Relaxed structures: P-3m1 CaMg2Sb2(10-11) on Fm-3m Li2Se(111)

3 cells of CaMg2Sb2(10-11) on 8 of Li2Se(111), with [01-1-1] along [2-31]; the film is strained by +4.5% and −1.5% in the plane and −0.7% along its normal. The learned potential PET-MAD placed the film on the substrate, for up to three pairs of terminations. DFT then relaxed up to 6 Å on each side of the interface, with the rest of the substrate held and the rest of the film rigid, and the same atoms of each slab alone.

The interface (21 Ca, 96 Li, 42 Mg, 42 Sb and 48 Se atoms), relaxed in r2SCAN+rVV10:
249
Lattice="-2.105 10.9381 0 -10.5252 -3.646 0 0 0 57.6" pbc="T T F"
Li -10.523 -3.645 7.166
Li -8.418 0.001 7.166
Li -4.208 0.001 7.166
Li -10.523 3.647 7.166
Li -6.313 3.647 7.166
Li -2.103 3.647 7.166
Li -8.418 7.293 7.166
Li -4.208 7.293 7.166
Se -8.419 -2.431 7.84
Se -10.524 1.215 7.84
Se -6.314 1.215 7.84
Se -2.104 1.215 7.84
Se -8.419 4.861 7.84
Se -4.209 4.861 7.84
Se -6.314 8.507 7.84
Se -2.104 8.507 7.84
Li -10.521 -1.211 8.736
Li -6.311 -1.211 8.736
Li -8.416 2.435 8.736
Li -4.206 2.435 8.736
Li -10.521 6.081 8.736
Li -6.311 6.081 8.736
Li -2.101 6.081 8.736
Li -4.206 9.727 8.736
Li -8.421 -2.432 10.428
Li -10.526 1.213 10.428
Li -6.316 1.214 10.428
Li -2.106 1.213 10.428
Li -8.421 4.86 10.428
Li -4.211 4.86 10.428
Li -6.316 8.506 10.428
Li -2.106 8.506 10.428
Se -10.528 -1.216 11.3
Se -6.318 -1.216 11.3
Se -8.423 2.43 11.3
Se -4.213 2.43 11.3
Se -10.528 6.076 11.3
Se -6.318 6.076 11.3
Se -2.108 6.076 11.3
Se -4.213 9.722 11.3
Li -8.42 0 12.141
Li -4.21 0 12.141
Li 0 0 12.141
Li -10.525 3.646 12.141
Li -6.315 3.646 12.141
Li -2.105 3.646 12.141
Li -8.42 7.292 12.141
Li -4.21 7.292 12.141
Li -10.525 -1.215 13.86
Li -6.315 -1.215 13.86
Li -8.42 2.431 13.86
Li -4.21 2.431 13.86
Li -10.525 6.077 13.86
Li -6.315 6.077 13.86
Li -2.105 6.077 13.86
Li -4.21 9.723 13.86
Se -8.42 0 14.719
Se -4.21 0 14.719
Se 0 0 14.719
Se -10.525 3.646 14.719
Se -6.315 3.646 14.719
Se -2.105 3.646 14.719
Se -8.42 7.292 14.719
Se -4.21 7.292 14.719
Li -8.42 -2.431 15.578
Li -10.525 1.215 15.578
Li -6.315 1.215 15.578
Li -2.105 1.215 15.578
Li -8.42 4.861 15.578
Li -4.21 4.861 15.578
Li -6.315 8.507 15.578
Li -2.105 8.507 15.578
Li -8.42 0 17.297
Li -4.21 0 17.297
Li 0 0 17.297
Li -10.525 3.646 17.297
Li -6.315 3.646 17.297
Li -2.105 3.646 17.297
Li -8.42 7.292 17.297
Li -4.21 7.292 17.297
Se -8.42 -2.431 18.157
Se -10.525 1.215 18.157
Se -6.315 1.215 18.157
Se -2.105 1.215 18.157
Se -8.42 4.861 18.157
Se -4.21 4.861 18.157
Se -6.315 8.507 18.157
Se -2.105 8.507 18.157
Li -10.525 -1.215 19.016
Li -6.315 -1.215 19.016
Li -8.42 2.431 19.016
Li -4.21 2.431 19.016
Li -10.525 6.077 19.016
Li -6.315 6.077 19.016
Li -2.105 6.077 19.016
Li -4.21 9.723 19.016
Li -8.42 -2.431 20.735
Li -10.525 1.215 20.735
Li -6.315 1.215 20.735
Li -2.105 1.215 20.735
Li -8.42 4.861 20.735
Li -4.21 4.861 20.735
Li -6.315 8.507 20.735
Li -2.105 8.507 20.735
Se -10.53 -1.229 21.549
Se -10.475 6.117 21.543
Se -2.109 6.069 21.522
Se -6.324 -1.188 21.64
Se -8.426 2.409 21.561
Se -4.236 2.422 21.586
Se -6.318 6.068 21.637
Se -4.214 9.712 21.61
Li -10.524 3.677 22.343
Li -2.125 3.608 22.422
Li -12.56 7.281 22.39
Li -8.477 0.002 22.475
Li -4.24 0.017 22.483
Li -6.37 3.612 22.528
Li -4.203 7.242 22.514
Li -8.346 7.356 22.493
Li -2.079 5.931 24.018
Li -10.585 -1.246 24.098
Li -10.435 6.145 24.084
Li -4.175 10.198 24.057
Li -4.204 2.37 24.156
Li -8.529 2.454 24.154
Li -6.285 -1.108 24.266
Li -6.321 5.938 24.301
Se -10.539 3.776 24.798
Se -12.529 7.243 24.946
Se -2.112 3.578 24.954
Se -8.636 0.008 25.102
Se -6.54 3.543 25.132
Se -4.09 6.885 25.082
Se -4.122 0.083 25.174
Se -8.26 7.487 25.168
Li -2.17 8.439 25.284
Li -10.775 1.488 25.7
Li -5.785 8.576 25.706
Li -8.47 -2.457 25.943
Li -6.389 1.144 25.988
Li -4.361 4.285 25.987
Li -1.686 1.347 26.12
Li -8.637 5.06 26.077
Mg -3.36 6.262 27.707
Mg -7.74 8.305 27.747
Mg -9.555 -0.036 27.759
Sb -11.053 2.4 28.363
Sb -4.883 8.545 28.44
Sb -6.833 -0.115 28.502
Ca -3.747 0.651 28.742
Sb -0.463 1.394 28.822
Ca -7.751 3.058 28.786
Sb -4.59 3.882 28.832
Ca -12.118 5.574 28.809
Sb -8.931 6.094 28.965
Mg -1.841 3.817 29.68
Mg -6.083 6.212 29.718
Mg -8.211 -2.361 29.757
Mg -10.871 2.735 31.171
Mg -4.612 8.842 31.227
Mg -6.661 0.296 31.274
Sb -3.86 0.351 31.909
Sb -8.059 2.74 31.897
Sb -1.78 8.822 31.889
Ca -0.662 1.066 32.166
Ca -4.822 3.496 32.15
Ca -9.057 5.876 32.204
Sb -7.967 -1.926 32.54
Sb -1.629 4.182 32.522
Sb -5.857 6.603 32.534
Mg -9.362 0.523 33.238
Mg -3.047 6.599 33.238
Mg -7.257 9.03 33.238
Mg -3.645 0.7 34.696
Mg -7.855 3.131 34.696
Mg -12.065 5.561 34.696
Sb -0.836 0.709 35.412
Sb -5.046 3.14 35.412
Sb -9.257 5.57 35.412
Ca -8.138 -2.226 35.729
Ca -1.823 3.85 35.729
Ca -6.033 6.281 35.729
Sb -4.918 -1.512 36.049
Sb -9.128 0.919 36.049
Sb -2.813 6.996 36.049
Mg -6.322 0.928 36.767
Mg -10.532 3.358 36.767
Mg -4.217 9.435 36.767
Mg -0.604 1.105 38.224
Mg -4.814 3.535 38.224
Mg -9.024 5.966 38.224
Sb -8.321 -2.532 38.94
Sb -2.006 3.544 38.94
Sb -6.216 5.975 38.94
Ca -9.308 0.609 39.257
Ca -2.993 6.686 39.257
Ca -7.203 9.116 39.257
Sb -6.087 1.324 39.578
Sb -10.297 3.754 39.578
Sb -3.982 9.831 39.578
Mg -3.281 1.332 40.295
Mg -7.491 3.763 40.295
Mg -11.702 6.194 40.295
Mg -8.089 -2.137 41.753
Mg -1.774 3.94 41.753
Mg -5.984 6.371 41.753
Sb -9.491 0.303 42.468
Sb -3.176 6.38 42.468
Sb -7.386 8.81 42.468
Ca -6.268 1.014 42.785
Ca -10.478 3.444 42.785
Ca -4.163 9.521 42.785
Sb -3.047 1.728 43.106
Sb -7.257 4.159 43.106
Sb -11.467 6.59 43.106
Mg -10.766 -1.909 43.823
Mg -4.451 4.168 43.823
Mg -8.661 6.598 43.823
Mg -5.049 -1.732 45.281
Mg -9.259 0.699 45.281
Mg -2.944 6.775 45.281
Sb -6.45 0.708 45.997
Sb -10.661 3.138 45.997
Sb -4.346 9.215 45.997
Ca -3.24 1.393 46.345
Ca -7.45 3.823 46.345
Ca -11.66 6.254 46.345
Sb -10.534 -1.51 46.626
Sb -4.219 4.566 46.626
Sb -8.429 6.997 46.626
Mg -7.715 -1.492 47.369
Mg -1.4 4.585 47.369
Mg -5.611 7.016 47.369
Mg -6.201 1.134 48.792
Mg -10.411 3.565 48.792
Mg -4.096 9.642 48.792
Sb -3.41 1.108 49.606
Sb -7.62 3.539 49.606
Sb -11.83 5.969 49.606
Ca -10.745 -1.885 49.733
Ca -4.429 4.191 49.733
Ca -8.639 6.622 49.733
Sb -7.521 -1.16 50.208
Sb -1.206 4.917 50.208
Sb -5.417 7.348 50.208
Mg -4.718 -1.163 50.497
Mg -8.928 1.267 50.497
Mg -2.613 7.344 50.497

The strained slab of P-3m1 CaMg2Sb2(10-11) alone (21 Ca, 42 Mg and 42 Sb atoms), relaxed in r2SCAN+rVV10:
105
Lattice="-2.105 10.9381 0 -10.5252 -3.646 0 0 0 35.84" pbc="T T F"
Mg -9.68 -0.025 6.684
Mg -3.365 6.051 6.684
Mg -7.575 8.482 6.684
Sb -6.874 -0.026 6.96
Sb -11.084 2.405 6.96
Sb -4.769 8.481 6.96
Ca -3.65 0.693 7.452
Ca -7.86 3.124 7.452
Ca -12.07 5.554 7.452
Sb -0.465 1.35 7.567
Sb -4.675 3.78 7.567
Sb -8.885 6.211 7.567
Mg -8.2 -2.325 8.392
Mg -1.885 3.752 8.392
Mg -6.095 6.183 8.392
Mg -6.679 0.308 9.806
Mg -10.889 2.739 9.806
Mg -4.574 8.815 9.806
Sb -3.869 0.315 10.546
Sb -8.079 2.745 10.546
Sb -1.764 8.822 10.546
Ca -0.634 1.054 10.832
Ca -4.844 3.484 10.832
Ca -9.054 5.915 10.832
Sb -7.947 -1.889 11.189
Sb -1.632 4.187 11.189
Sb -5.842 6.618 11.189
Mg -9.357 0.529 11.886
Mg -3.042 6.606 11.886
Mg -7.252 9.036 11.886
Mg -3.639 0.706 13.344
Mg -7.85 3.137 13.344
Mg -12.06 5.567 13.344
Sb -0.831 0.715 14.059
Sb -5.041 3.146 14.059
Sb -9.251 5.576 14.059
Ca -8.133 -2.22 14.376
Ca -1.818 3.856 14.376
Ca -6.028 6.287 14.376
Sb -4.913 -1.505 14.697
Sb -9.123 0.925 14.697
Sb -2.808 7.002 14.697
Mg -6.317 0.934 15.414
Mg -10.527 3.364 15.414
Mg -4.212 9.441 15.414
Mg -0.599 1.111 16.872
Mg -4.809 3.542 16.872
Mg -9.019 5.972 16.872
Sb -8.316 -2.526 17.587
Sb -2.001 3.55 17.587
Sb -6.211 5.981 17.587
Ca -9.303 0.615 17.904
Ca -2.988 6.692 17.904
Ca -7.198 9.123 17.904
Sb -6.082 1.33 18.225
Sb -10.292 3.761 18.225
Sb -3.977 9.837 18.225
Mg -3.276 1.338 18.942
Mg -7.486 3.769 18.942
Mg -11.696 6.2 18.942
Mg -8.084 -2.131 20.4
Mg -1.769 3.946 20.4
Mg -5.979 6.377 20.4
Sb -9.486 0.309 21.116
Sb -3.171 6.386 21.116
Sb -7.381 8.817 21.116
Ca -6.262 1.02 21.433
Ca -10.473 3.451 21.433
Ca -4.157 9.527 21.433
Sb -3.042 1.735 21.753
Sb -7.252 4.165 21.753
Sb -11.462 6.596 21.753
Mg -10.761 -1.903 22.471
Mg -4.446 4.174 22.471
Mg -8.656 6.604 22.471
Mg -5.043 -1.726 23.929
Mg -9.254 0.705 23.929
Mg -2.938 6.782 23.929
Sb -6.445 0.714 24.644
Sb -10.655 3.145 24.644
Sb -4.34 9.221 24.644
Ca -3.235 1.399 24.993
Ca -7.445 3.83 24.993
Ca -11.655 6.26 24.993
Sb -10.529 -1.504 25.273
Sb -4.214 4.572 25.273
Sb -8.424 7.003 25.273
Mg -7.71 -1.486 26.017
Mg -1.395 4.591 26.017
Mg -5.605 7.022 26.017
Mg -6.196 1.141 27.44
Mg -10.406 3.571 27.44
Mg -4.09 9.648 27.44
Sb -3.405 1.114 28.254
Sb -7.615 3.545 28.254
Sb -11.825 5.976 28.254
Ca -10.739 -1.879 28.381
Ca -4.424 4.198 28.381
Ca -8.634 6.628 28.381
Sb -7.516 -1.154 28.856
Sb -1.201 4.923 28.856
Sb -5.411 7.354 28.856
Mg -4.713 -1.157 29.144
Mg -8.923 1.274 29.144
Mg -2.608 7.35 29.144
